Relaxed structures from a DFT study of acetone adsorbed on TiN(111), with a full layer of O in the places of the next N, and H on one O in three

They can include metastable forms and reference structures, such as a clean host or a free molecule. Learned potentials proposed many of the starting structures, and made any amorphous part.

A slab (C3H10N36O25Ti48), relaxed in r2SCAN+rVV10 with the first 48 atoms held:
122
Lattice="10.3475 0 0 -5.1737 8.9612 0 0 0 31" pbc="T T F"
O 1.725 0 5
O 6.898 0 5
O -0.862 1.494 5
O 4.311 1.494 5
O 1.725 2.987 5
O 6.898 2.987 5
O -0.862 4.481 5
O 4.311 4.481 5
O -3.449 5.974 5
O 1.725 5.974 5
O -0.862 7.468 5
O 4.311 7.468 5
Ti 3.449 0 5.95
Ti 8.623 0 5.95
Ti 0.862 1.494 5.95
Ti 6.036 1.494 5.95
Ti -1.725 2.987 5.95
Ti 3.449 2.987 5.95
Ti 0.862 4.481 5.95
Ti 6.036 4.481 5.95
Ti -1.725 5.974 5.95
Ti 3.449 5.974 5.95
Ti -4.311 7.468 5.95
Ti 0.862 7.468 5.95
N 0 0 7.17
N 5.174 0 7.17
N 2.587 1.494 7.17
N 7.761 1.494 7.17
N 0 2.987 7.17
N 5.174 2.987 7.17
N -2.587 4.481 7.17
N 2.587 4.481 7.17
N 0 5.974 7.17
N 5.174 5.974 7.17
N -2.587 7.468 7.17
N 2.587 7.468 7.17
Ti 1.725 0 8.389
Ti 6.898 0 8.389
Ti -0.862 1.494 8.389
Ti 4.311 1.494 8.389
Ti 1.725 2.987 8.389
Ti 6.898 2.987 8.389
Ti -0.862 4.481 8.389
Ti 4.311 4.481 8.389
Ti -3.449 5.974 8.389
Ti 1.725 5.974 8.389
Ti -0.862 7.468 8.389
Ti 4.311 7.468 8.389
N 0.861 1.497 9.616
N 6.034 1.498 9.616
N -1.72 2.987 9.615
N 3.453 2.988 9.617
N 0.86 4.477 9.613
N 6.034 4.478 9.614
N -1.726 5.978 9.615
N 3.448 5.979 9.616
N -4.307 7.468 9.616
N 0.866 7.469 9.616
N -1.727 8.958 9.614
N 3.448 8.957 9.614
Ti 5.174 0.001 10.838
Ti 2.588 1.492 10.84
Ti 7.76 1.492 10.836
Ti -2.585 4.479 10.838
Ti 2.586 4.481 10.84
Ti 0.001 5.973 10.838
Ti 5.172 5.973 10.839
Ti -5.173 8.959 10.838
Ti 0.002 2.989 10.856
Ti 5.174 2.991 10.857
Ti -2.586 7.47 10.859
Ti 2.585 7.47 10.856
N -0.858 1.502 12.066
N 4.315 1.501 12.07
N 1.712 2.988 12.069
N 6.884 2.988 12.069
N -0.856 4.47 12.069
N 4.318 4.469 12.071
N -3.447 5.983 12.068
N 1.73 5.982 12.068
N -0.874 7.47 12.066
N 4.302 7.468 12.072
N -3.443 8.949 12.07
N 1.732 8.952 12.067
Ti 0.904 1.423 13.247
Ti 6.075 1.424 13.248
Ti 8.541 2.989 13.247
Ti -1.691 5.913 13.247
Ti 0.783 7.466 13.24
Ti 3.482 0.066 13.266
Ti 8.663 0.073 13.252
Ti 3.367 2.99 13.251
Ti 0.9 4.553 13.254
Ti 6.079 4.554 13.26
Ti 3.49 5.905 13.25
Ti 5.965 7.471 13.268
O 10.341 0.001 14.271
O 2.585 1.494 14.271
O 7.759 1.491 14.273
O 2.58 4.481 14.279
O 7.762 4.475 14.269
O -0.003 5.977 14.281
O 5.17 5.97 14.272
O -0.002 8.958 14.276
O -0.003 2.977 14.38
O 5.172 2.986 14.384
O -2.586 7.469 14.367
O 2.586 7.469 14.382
H -0.015 2.933 15.341
H 5.172 2.99 15.346
H -2.493 7.364 15.34
H 2.605 7.48 15.344
H 0.244 8.055 16.337
H 0.488 4.659 16.648
O -1.939 6.652 16.8
H -1.246 4.24 16.928
C -0.787 6.322 17.019
C -0.416 4.882 17.22
H 1.289 6.898 17.236
C 0.3 7.35 17.17
H 0.11 7.914 18.088
H -0.174 4.718 18.275

A slab (C3H10N36O25Ti48), relaxed in r2SCAN+rVV10 with the first 48 atoms held:
122
Lattice="10.3475 0 0 -5.1737 8.9612 0 0 0 31" pbc="T T F"
O 1.725 0 5
O 6.898 0 5
O -0.862 1.494 5
O 4.311 1.494 5
O 1.725 2.987 5
O 6.898 2.987 5
O -0.862 4.481 5
O 4.311 4.481 5
O -3.449 5.974 5
O 1.725 5.974 5
O -0.862 7.468 5
O 4.311 7.468 5
Ti 3.449 0 5.95
Ti 8.623 0 5.95
Ti 0.862 1.494 5.95
Ti 6.036 1.494 5.95
Ti -1.725 2.987 5.95
Ti 3.449 2.987 5.95
Ti 0.862 4.481 5.95
Ti 6.036 4.481 5.95
Ti -1.725 5.974 5.95
Ti 3.449 5.974 5.95
Ti -4.311 7.468 5.95
Ti 0.862 7.468 5.95
N 0 0 7.17
N 5.174 0 7.17
N 2.587 1.494 7.17
N 7.761 1.494 7.17
N 0 2.987 7.17
N 5.174 2.987 7.17
N -2.587 4.481 7.17
N 2.587 4.481 7.17
N 0 5.974 7.17
N 5.174 5.974 7.17
N -2.587 7.468 7.17
N 2.587 7.468 7.17
Ti 1.725 0 8.389
Ti 6.898 0 8.389
Ti -0.862 1.494 8.389
Ti 4.311 1.494 8.389
Ti 1.725 2.987 8.389
Ti 6.898 2.987 8.389
Ti -0.862 4.481 8.389
Ti 4.311 4.481 8.389
Ti -3.449 5.974 8.389
Ti 1.725 5.974 8.389
Ti -0.862 7.468 8.389
Ti 4.311 7.468 8.389
N 0.861 1.497 9.616
N 6.035 1.498 9.616
N -1.72 2.988 9.616
N 3.454 2.987 9.616
N 0.86 4.477 9.614
N 6.034 4.478 9.614
N -1.726 5.978 9.616
N 3.447 5.979 9.615
N -4.307 7.469 9.616
N 0.866 7.469 9.616
N -1.726 8.958 9.613
N 3.447 8.958 9.613
Ti 5.172 0 10.839
Ti 10.345 0 10.838
Ti 2.586 1.494 10.838
Ti 7.761 1.493 10.84
Ti 2.587 4.48 10.836
Ti 7.76 4.479 10.84
Ti -0.001 5.974 10.837
Ti 5.172 5.974 10.837
Ti 0.002 2.987 10.856
Ti 5.177 2.99 10.857
Ti -2.585 7.47 10.858
Ti 2.588 7.47 10.856
N -0.857 1.502 12.069
N 4.316 1.5 12.071
N 1.712 2.988 12.068
N 6.886 2.987 12.071
N -0.858 4.473 12.071
N 4.319 4.469 12.069
N -3.442 5.98 12.067
N 1.73 5.984 12.065
N -0.877 7.468 12.071
N 4.299 7.468 12.068
N -3.441 8.953 12.066
N 1.732 8.95 12.069
Ti 0.903 1.423 13.248
Ti 3.368 2.986 13.249
Ti 8.542 2.987 13.25
Ti 0.905 4.553 13.249
Ti 3.49 5.904 13.245
Ti 0.781 7.469 13.247
Ti 5.969 7.467 13.239
Ti 3.488 0.063 13.269
Ti 8.666 0.069 13.255
Ti 6.079 1.424 13.25
Ti 6.078 4.552 13.258
Ti -1.686 5.912 13.268
O 2.582 1.492 14.273
O 7.764 1.488 14.279
O 2.585 4.479 14.272
O 7.758 4.475 14.273
O 0.004 5.969 14.27
O 5.171 5.973 14.274
O 0.002 8.959 14.27
O 5.174 8.955 14.281
O 0.001 2.993 14.379
O 5.172 2.983 14.384
O -2.591 7.463 14.366
O 2.583 7.461 14.382
H 0.014 3.033 15.34
H 5.168 2.967 15.346
H 2.547 7.439 15.343
H -2.691 7.554 15.34
H 4.882 6.896 16.343
H -0.46 1.34 16.626
O -3.258 8.248 16.809
H 1.283 1.72 16.905
C -4.403 8.612 17.015
C 0.437 1.102 17.203
C 4.829 7.615 17.163
H 3.851 8.094 17.202
H 4.987 7.064 18.094
H 0.198 1.28 18.256

A slab (C3H10N36O25Ti48), relaxed in r2SCAN+rVV10 with the first 48 atoms held:
122
Lattice="10.3475 0 0 -5.1737 8.9612 0 0 0 31" pbc="T T F"
O 1.725 0 5
O 6.898 0 5
O -0.862 1.494 5
O 4.311 1.494 5
O 1.725 2.987 5
O 6.898 2.987 5
O -0.862 4.481 5
O 4.311 4.481 5
O -3.449 5.974 5
O 1.725 5.974 5
O -0.862 7.468 5
O 4.311 7.468 5
Ti 3.449 0 5.95
Ti 8.623 0 5.95
Ti 0.862 1.494 5.95
Ti 6.036 1.494 5.95
Ti -1.725 2.987 5.95
Ti 3.449 2.987 5.95
Ti 0.862 4.481 5.95
Ti 6.036 4.481 5.95
Ti -1.725 5.974 5.95
Ti 3.449 5.974 5.95
Ti -4.311 7.468 5.95
Ti 0.862 7.468 5.95
N 0 0 7.17
N 5.174 0 7.17
N 2.587 1.494 7.17
N 7.761 1.494 7.17
N 0 2.987 7.17
N 5.174 2.987 7.17
N -2.587 4.481 7.17
N 2.587 4.481 7.17
N 0 5.974 7.17
N 5.174 5.974 7.17
N -2.587 7.468 7.17
N 2.587 7.468 7.17
Ti 1.725 0 8.389
Ti 6.898 0 8.389
Ti -0.862 1.494 8.389
Ti 4.311 1.494 8.389
Ti 1.725 2.987 8.389
Ti 6.898 2.987 8.389
Ti -0.862 4.481 8.389
Ti 4.311 4.481 8.389
Ti -3.449 5.974 8.389
Ti 1.725 5.974 8.389
Ti -0.862 7.468 8.389
Ti 4.311 7.468 8.389
N 0.861 1.497 9.616
N 6.034 1.497 9.615
N -1.721 2.987 9.616
N 3.452 2.987 9.616
N 0.86 4.477 9.614
N 6.034 4.477 9.613
N -1.726 5.978 9.616
N 3.447 5.978 9.616
N -4.307 7.469 9.616
N 0.866 7.468 9.617
N -1.727 8.958 9.614
N 3.447 8.958 9.613
Ti 5.174 -0.001 10.84
Ti 2.585 1.492 10.839
Ti 7.757 1.492 10.837
Ti 2.585 4.479 10.838
Ti 7.759 4.479 10.837
Ti -0.002 5.974 10.84
Ti 5.173 5.974 10.836
Ti 5.173 8.959 10.838
Ti 0.001 2.989 10.859
Ti 5.174 2.989 10.856
Ti -2.584 7.469 10.857
Ti 2.589 7.471 10.857
N -0.857 1.499 12.066
N 4.316 1.502 12.068
N 1.709 2.988 12.072
N 6.885 2.987 12.067
N -0.854 4.472 12.069
N 4.318 4.469 12.066
N -3.444 5.984 12.068
N 1.726 5.979 12.07
N -0.875 7.469 12.071
N 4.299 7.468 12.068
N 1.731 8.95 12.07
N -3.444 8.952 12.072
Ti 6.078 1.426 13.248
Ti 3.367 2.987 13.247
Ti 8.554 2.99 13.24
Ti 3.491 5.904 13.242
Ti 0.781 7.468 13.25
Ti 5.954 7.47 13.25
Ti 3.492 0.071 13.257
Ti 8.663 0.072 13.255
Ti 0.901 1.432 13.264
Ti 0.9 4.544 13.276
Ti 6.076 4.552 13.251
Ti -1.684 5.904 13.251
O 5.176 -0.001 14.279
O 2.589 1.49 14.27
O 7.759 1.494 14.28
O 2.59 4.48 14.27
O 7.757 4.476 14.274
O -0.003 5.973 14.274
O 5.172 5.97 14.272
O 5.167 8.957 14.274
O -0.006 2.985 14.367
O 5.169 2.988 14.381
O -2.589 7.466 14.384
O 2.587 7.456 14.38
H -0.119 2.897 15.339
H 5.136 3.001 15.342
H 2.6 7.407 15.34
H -2.592 7.468 15.346
H 7.373 3.569 16.364
H 7.275 0.136 16.619
O -0.752 2.259 16.816
H 3.857 8.765 16.886
C 8.461 1.858 17.01
H 6.349 2.31 17.149
C 8.169 0.397 17.19
C 7.314 2.82 17.156
H 7.425 3.338 18.113
H 7.942 0.206 18.244

A slab (C3H10N36O25Ti48), relaxed in r2SCAN+rVV10 with the first 48 atoms held:
122
Lattice="10.3475 0 0 -5.1737 8.9612 0 0 0 31" pbc="T T F"
O 1.725 0 5
O 6.898 0 5
O -0.862 1.494 5
O 4.311 1.494 5
O 1.725 2.987 5
O 6.898 2.987 5
O -0.862 4.481 5
O 4.311 4.481 5
O -3.449 5.974 5
O 1.725 5.974 5
O -0.862 7.468 5
O 4.311 7.468 5
Ti 3.449 0 5.95
Ti 8.623 0 5.95
Ti 0.862 1.494 5.95
Ti 6.036 1.494 5.95
Ti -1.725 2.987 5.95
Ti 3.449 2.987 5.95
Ti 0.862 4.481 5.95
Ti 6.036 4.481 5.95
Ti -1.725 5.974 5.95
Ti 3.449 5.974 5.95
Ti -4.311 7.468 5.95
Ti 0.862 7.468 5.95
N 0 0 7.17
N 5.174 0 7.17
N 2.587 1.494 7.17
N 7.761 1.494 7.17
N 0 2.987 7.17
N 5.174 2.987 7.17
N -2.587 4.481 7.17
N 2.587 4.481 7.17
N 0 5.974 7.17
N 5.174 5.974 7.17
N -2.587 7.468 7.17
N 2.587 7.468 7.17
Ti 1.725 0 8.389
Ti 6.898 0 8.389
Ti -0.862 1.494 8.389
Ti 4.311 1.494 8.389
Ti 1.725 2.987 8.389
Ti 6.898 2.987 8.389
Ti -0.862 4.481 8.389
Ti 4.311 4.481 8.389
Ti -3.449 5.974 8.389
Ti 1.725 5.974 8.389
Ti -0.862 7.468 8.389
Ti 4.311 7.468 8.389
N 0.861 1.498 9.616
N 6.034 1.497 9.616
N -1.72 2.988 9.616
N 3.453 2.988 9.616
N 0.86 4.477 9.614
N 6.034 4.477 9.614
N -1.726 5.978 9.616
N 3.448 5.978 9.616
N -4.307 7.468 9.616
N 0.867 7.468 9.616
N -1.726 8.957 9.614
N 3.447 8.958 9.613
Ti 2.587 1.492 10.838
Ti 7.76 1.493 10.837
Ti 2.587 4.48 10.837
Ti 7.76 4.479 10.839
Ti -0.001 5.974 10.839
Ti 5.174 5.974 10.839
Ti -5.174 8.96 10.838
Ti 0 8.96 10.838
Ti 0.001 2.99 10.856
Ti 5.176 2.989 10.857
Ti -2.585 7.47 10.858
Ti 2.588 7.47 10.857
N -0.857 1.501 12.067
N 4.315 1.502 12.067
N 1.712 2.988 12.069
N 6.886 2.989 12.069
N -0.856 4.47 12.07
N 4.318 4.47 12.069
N -3.444 5.982 12.071
N 1.729 5.983 12.068
N -0.875 7.468 12.072
N 4.3 7.467 12.069
N -3.442 8.95 12.07
N 1.731 8.949 12.068
Ti 0.904 1.424 13.249
Ti 6.076 1.427 13.243
Ti 8.544 2.988 13.248
Ti 3.49 5.905 13.25
Ti 3.492 0.072 13.26
Ti 8.664 0.068 13.253
Ti 3.368 2.988 13.251
Ti 0.903 4.552 13.258
Ti 6.077 4.551 13.26
Ti -1.684 5.904 13.253
Ti 0.781 7.47 13.253
Ti 5.956 7.469 13.253
O 5.175 0.001 14.274
O 10.343 0.001 14.273
O 2.586 1.492 14.27
O 7.762 1.488 14.27
O 2.585 4.478 14.269
O 7.759 4.474 14.277
O -0.001 5.971 14.272
O 5.173 5.971 14.271
O 0.003 2.986 14.378
O 5.167 2.985 14.379
O -2.588 7.466 14.386
O 2.586 7.464 14.386
H 0.002 2.971 15.342
H 5.165 2.969 15.343
H 2.586 7.437 15.349
H -2.592 7.465 15.349
H 9.161 1.446 16.374
H 6.379 1.439 16.492
H 6.831 3.122 16.763
H -1.04 2.988 17.231
C 6.613 2.177 17.268
C 9.163 1.91 17.365
H 5.766 2.269 17.946
H -0.385 1.499 17.977
C 7.823 1.673 18.02
O 7.719 1.084 19.07

A slab (C3H10N36O25Ti48), relaxed in r2SCAN+rVV10 with the first 48 atoms held:
122
Lattice="10.3475 0 0 -5.1737 8.9612 0 0 0 31" pbc="T T F"
O 1.725 0 5
O 6.898 0 5
O -0.862 1.494 5
O 4.311 1.494 5
O 1.725 2.987 5
O 6.898 2.987 5
O -0.862 4.481 5
O 4.311 4.481 5
O -3.449 5.974 5
O 1.725 5.974 5
O -0.862 7.468 5
O 4.311 7.468 5
Ti 3.449 0 5.95
Ti 8.623 0 5.95
Ti 0.862 1.494 5.95
Ti 6.036 1.494 5.95
Ti -1.725 2.987 5.95
Ti 3.449 2.987 5.95
Ti 0.862 4.481 5.95
Ti 6.036 4.481 5.95
Ti -1.725 5.974 5.95
Ti 3.449 5.974 5.95
Ti -4.311 7.468 5.95
Ti 0.862 7.468 5.95
N 0 0 7.17
N 5.174 0 7.17
N 2.587 1.494 7.17
N 7.761 1.494 7.17
N 0 2.987 7.17
N 5.174 2.987 7.17
N -2.587 4.481 7.17
N 2.587 4.481 7.17
N 0 5.974 7.17
N 5.174 5.974 7.17
N -2.587 7.468 7.17
N 2.587 7.468 7.17
Ti 1.725 0 8.389
Ti 6.898 0 8.389
Ti -0.862 1.494 8.389
Ti 4.311 1.494 8.389
Ti 1.725 2.987 8.389
Ti 6.898 2.987 8.389
Ti -0.862 4.481 8.389
Ti 4.311 4.481 8.389
Ti -3.449 5.974 8.389
Ti 1.725 5.974 8.389
Ti -0.862 7.468 8.389
Ti 4.311 7.468 8.389
N 0.863 1.498 9.616
N 6.033 1.499 9.617
N -1.723 2.987 9.614
N 3.455 2.987 9.617
N 0.863 4.476 9.613
N 6.032 4.476 9.614
N -1.727 5.977 9.615
N 3.449 5.977 9.615
N -4.308 7.466 9.616
N 0.868 7.471 9.616
N -1.725 8.96 9.613
N 3.445 8.96 9.614
Ti 5.175 0.004 10.845
Ti 2.59 1.496 10.843
Ti 7.756 1.495 10.847
Ti -0.008 2.988 10.842
Ti 2.591 4.478 10.844
Ti 7.755 4.48 10.841
Ti 0.001 5.976 10.832
Ti 5.174 5.971 10.845
Ti -2.582 7.476 10.845
Ti 2.593 7.461 10.848
Ti 5.172 8.959 10.836
Ti 5.175 2.988 10.861
N -0.856 1.502 12.063
N 4.318 1.506 12.078
N 1.719 2.987 12.069
N 6.884 2.983 12.072
N -0.852 4.469 12.061
N 4.317 4.466 12.074
N -3.448 5.977 12.066
N 1.728 5.986 12.063
N -0.876 7.469 12.064
N 4.297 7.468 12.068
N -3.443 8.947 12.063
N 1.726 8.959 12.074
Ti 3.487 0.065 13.248
Ti 0.901 1.424 13.241
Ti 8.549 2.987 13.24
Ti -1.686 5.907 13.239
Ti 3.484 5.91 13.242
Ti 0.784 7.473 13.246
Ti 5.959 7.462 13.246
Ti 8.662 0.07 13.254
Ti 6.055 1.46 13.29
Ti 3.407 2.992 13.286
Ti 6.06 4.508 13.263
Ti 0.908 4.551 13.252
O 2.57 1.479 14.25
O -2.573 4.49 14.249
O 7.772 1.487 14.262
O 2.57 4.483 14.253
O -0.003 5.971 14.259
O 5.178 5.976 14.289
O -0.004 8.949 14.27
O 5.173 8.957 14.262
O 0.001 2.985 14.379
O -2.587 7.463 14.383
O 2.584 7.463 14.384
O 5.172 2.99 14.528
H -0.001 2.986 15.342
H 2.579 7.434 15.347
H -2.581 7.468 15.345
H 4.945 5.035 15.87
C 5.125 3.117 16.06
H 7.142 3.88 16.221
H 4.646 1.037 16.327
H 3.239 2.121 16.312
H 7.027 2.119 16.346
O 4.508 4.315 16.361
C 4.27 2.012 16.632
C 6.54 3.058 16.601
H 4.316 2.092 17.719
H 6.466 3.143 17.686

A slab (C3H10N36O25Ti48), relaxed in rev-vdW-DF2 with the first 48 atoms held:
122
Lattice="10.362 0 0 -5.181 8.9737 0 0 0 31.0434" pbc="T T F"
O 1.727 0 5.007
O 6.908 0 5.007
O -0.863 1.496 5.007
O 4.317 1.496 5.007
O 1.727 2.991 5.007
O 6.908 2.991 5.007
O -0.863 4.487 5.007
O 4.317 4.487 5.007
O -3.454 5.982 5.007
O 1.727 5.982 5.007
O -0.863 7.479 5.007
O 4.317 7.479 5.007
Ti 3.454 0 5.958
Ti 8.635 0 5.958
Ti 0.863 1.496 5.958
Ti 6.045 1.496 5.958
Ti -1.727 2.991 5.958
Ti 3.454 2.991 5.958
Ti 0.863 4.487 5.958
Ti 6.045 4.487 5.958
Ti -1.727 5.982 5.958
Ti 3.454 5.982 5.958
Ti -4.317 7.479 5.958
Ti 0.863 7.479 5.958
N 0 0 7.18
N 5.181 0 7.18
N 2.591 1.496 7.18
N 7.772 1.496 7.18
N 0 2.991 7.18
N 5.181 2.991 7.18
N -2.591 4.487 7.18
N 2.591 4.487 7.18
N 0 5.982 7.18
N 5.181 5.982 7.18
N -2.591 7.479 7.18
N 2.591 7.479 7.18
Ti 1.727 0 8.401
Ti 6.908 0 8.401
Ti -0.863 1.496 8.401
Ti 4.317 1.496 8.401
Ti 1.727 2.991 8.401
Ti 6.908 2.991 8.401
Ti -0.863 4.487 8.401
Ti 4.317 4.487 8.401
Ti -3.454 5.982 8.401
Ti 1.727 5.982 8.401
Ti -0.863 7.479 8.401
Ti 4.317 7.479 8.401
N 0.863 1.499 9.629
N 6.042 1.5 9.629
N -1.722 2.992 9.628
N 3.458 2.993 9.63
N 0.862 4.483 9.627
N 6.043 4.484 9.627
N -1.728 5.987 9.629
N 3.453 5.987 9.63
N -4.313 7.478 9.629
N 0.867 7.479 9.629
N -1.729 8.971 9.627
N 3.453 8.97 9.627
Ti 5.181 0.001 10.853
Ti 2.592 1.495 10.855
Ti 7.771 1.495 10.851
Ti 0.002 2.993 10.871
Ti 5.182 2.995 10.872
Ti -2.589 4.485 10.852
Ti 2.59 4.488 10.854
Ti 0.001 5.981 10.852
Ti 5.179 5.982 10.853
Ti -2.589 7.481 10.873
Ti 2.589 7.481 10.871
Ti -5.18 8.972 10.853
N -0.859 1.505 12.081
N 4.321 1.503 12.085
N 1.714 2.992 12.084
N 6.894 2.992 12.083
N -0.857 4.476 12.083
N 4.324 4.476 12.086
N -3.452 5.992 12.082
N 1.733 5.991 12.082
N -0.875 7.48 12.081
N 4.309 7.478 12.086
N -3.448 8.962 12.085
N 1.734 8.964 12.082
Ti 3.486 0.064 13.282
Ti 8.676 0.072 13.269
Ti 0.904 1.426 13.265
Ti 6.083 1.426 13.266
Ti 3.372 2.993 13.269
Ti 8.554 2.993 13.265
Ti 0.901 4.56 13.271
Ti 6.088 4.56 13.277
Ti -1.693 5.923 13.264
Ti 3.495 5.914 13.267
Ti 0.785 7.476 13.257
Ti 5.975 7.481 13.284
O 10.356 0.001 14.297
O 2.588 1.496 14.298
O 7.77 1.493 14.299
O 2.584 4.487 14.304
O 7.773 4.482 14.293
O -0.002 5.985 14.307
O 5.178 5.978 14.298
O -0.001 8.97 14.302
O -0.003 2.984 14.407
O 5.18 2.99 14.409
O -2.59 7.478 14.395
O 2.59 7.478 14.408
H -0.013 2.942 15.378
H 5.182 2.998 15.382
H -2.515 7.368 15.382
H 2.615 7.486 15.38
H 0.116 8.13 16.357
H 0.489 4.768 16.785
O -2.027 6.624 16.85
C -0.856 6.386 17.132
H -1.204 4.268 17.207
C 0.156 7.496 17.256
C -0.394 4.981 17.409
H 1.175 7.119 17.418
H -0.126 8.127 18.114
H -0.068 4.896 18.459

A slab (C3H10N36O25Ti48), relaxed in vdW-DF2 with the first 48 atoms held:
122
Lattice="10.6041 0 0 -5.3021 9.1834 0 0 0 31.7688" pbc="T T F"
O 1.768 0 5.124
O 7.069 0 5.124
O -0.883 1.531 5.124
O 4.418 1.531 5.124
O 1.768 3.061 5.124
O 7.069 3.061 5.124
O -0.883 4.592 5.124
O 4.418 4.592 5.124
O -3.535 6.122 5.124
O 1.768 6.122 5.124
O -0.883 7.653 5.124
O 4.418 7.653 5.124
Ti 3.534 0 6.098
Ti 8.837 0 6.098
Ti 0.883 1.531 6.098
Ti 6.186 1.531 6.098
Ti -1.768 3.061 6.098
Ti 3.534 3.061 6.098
Ti 0.883 4.592 6.098
Ti 6.186 4.592 6.098
Ti -1.768 6.122 6.098
Ti 3.534 6.122 6.098
Ti -4.418 7.653 6.098
Ti 0.883 7.653 6.098
N 0 0 7.348
N 5.302 0 7.348
N 2.651 1.531 7.348
N 7.953 1.531 7.348
N 0 3.061 7.348
N 5.302 3.061 7.348
N -2.651 4.592 7.348
N 2.651 4.592 7.348
N 0 6.122 7.348
N 5.302 6.122 7.348
N -2.651 7.653 7.348
N 2.651 7.653 7.348
Ti 1.768 0 8.597
Ti 7.069 0 8.597
Ti -0.883 1.531 8.597
Ti 4.418 1.531 8.597
Ti 1.768 3.061 8.597
Ti 7.069 3.061 8.597
Ti -0.883 4.592 8.597
Ti 4.418 4.592 8.597
Ti -3.535 6.122 8.597
Ti 1.768 6.122 8.597
Ti -0.883 7.653 8.597
Ti 4.418 7.653 8.597
N 0.883 1.535 9.852
N 6.183 1.536 9.852
N -1.762 3.062 9.852
N 3.54 3.063 9.853
N 0.881 4.588 9.85
N 6.184 4.588 9.851
N -1.769 6.127 9.852
N 3.534 6.128 9.853
N -4.413 7.654 9.852
N 0.888 7.654 9.852
N -1.77 9.18 9.85
N 3.533 9.179 9.851
Ti 5.303 0.001 11.097
Ti 2.652 1.531 11.099
Ti 7.953 1.53 11.096
Ti 0.003 3.064 11.131
Ti 5.304 3.067 11.132
Ti -2.649 4.59 11.097
Ti 2.65 4.593 11.099
Ti 0.001 6.122 11.096
Ti 5.301 6.122 11.099
Ti -2.649 7.657 11.133
Ti 2.651 7.657 11.13
Ti -5.301 9.182 11.097
N -0.879 1.539 12.362
N 4.422 1.538 12.366
N 1.757 3.063 12.366
N 7.058 3.063 12.366
N -0.878 4.583 12.365
N 4.425 4.583 12.368
N -3.532 6.13 12.365
N 1.772 6.13 12.363
N -0.893 7.655 12.362
N 4.411 7.654 12.367
N -3.529 9.174 12.367
N 1.774 9.177 12.363
Ti 3.576 0.079 13.595
Ti 8.885 0.084 13.581
Ti 0.932 1.452 13.576
Ti 6.232 1.451 13.577
Ti 3.441 3.066 13.58
Ti 8.743 3.064 13.578
Ti 0.928 4.677 13.583
Ti 6.237 4.678 13.591
Ti 3.583 6.044 13.578
Ti -1.726 6.053 13.576
Ti 0.792 7.654 13.569
Ti 6.102 7.658 13.597
O 10.599 0.002 14.607
O 2.65 1.532 14.607
O 7.952 1.528 14.608
O -2.649 4.588 14.606
O 2.645 4.594 14.613
O 0 6.126 14.615
O 5.3 6.12 14.608
O -0.001 9.182 14.61
O -0.003 3.056 14.722
O 5.301 3.061 14.723
O -2.651 7.655 14.707
O 2.653 7.655 14.719
H -0.011 3.019 15.691
H 5.3 3.063 15.693
H -2.575 7.593 15.685
H 2.674 7.666 15.689
H 0.224 8.426 16.91
H 0.445 4.871 17.114
O -1.903 6.945 17.283
C -0.748 6.605 17.523
H 1.354 7.18 17.538
H -1.251 4.512 17.59
C 0.367 7.635 17.646
C -0.387 5.149 17.769
H 0.312 8.08 18.645
H -0.037 5.026 18.8
